Relaxed crystal structures

NaSr2 (I4/mmm), relaxed in r2SCAN:
{"group": "I4/mmm", "cell": {"a": 4.436, "c": 15.26}, "sites": [["Na", "2a", 0, 0, 0], ["Sr", "4e", 0, 0, 0.3464]]}

NaSr2 (C2/m), relaxed in r2SCAN:
{"group": "C2/m", "cell": {"a": 14.557, "b": 4.416, "c": 10.008, "beta": 110.55}, "sites": [["Na", "4i", 0.1842, 0, 0.0667], ["Sr", "4i", 0.5168, 0, 0.2221], ["Sr", "4i", 0.8362, 0, 0.4004]]}

Ir3Si2 (Pnma), relaxed in r2SCAN:
{"group": "Pnma", "cell": {"a": 6.957, "b": 5.425, "c": 7.798}, "sites": [["Ir", "8d", 0.2989, 0.0043, 0.1109], ["Ir", "4c", 0.9444, 0.25, 0.1056], ["Si", "4c", 0.5917, 0.25, 0.12], ["Si", "4c", 0.6477, 0.25, 0.6388]]}
